Relaxed structures from a DFT study of the gas-phase abstraction Al(CH3)2Cl + CH3 → Al(CH2)(CH3)Cl + CH4

They can include metastable forms and fragments. Learned potentials proposed many of the starting structures.

A free molecule (1 Al, 2 C, 1 Cl and 5 H atoms, doublet), relaxed in ωB97X-D3(BJ):
9
pbc="F F F"
Al -0.306 -0.311 0.412
C -0.878 -1.277 -1.14
H -0.559 -1.035 -2.164
H -1.565 -2.132 -1.107
C 0.91 1.197 0.422
H 0.426 2.085 0.861
H 1.263 1.464 -0.587
H 1.794 0.981 1.047
Cl -1.085 -0.972 2.256
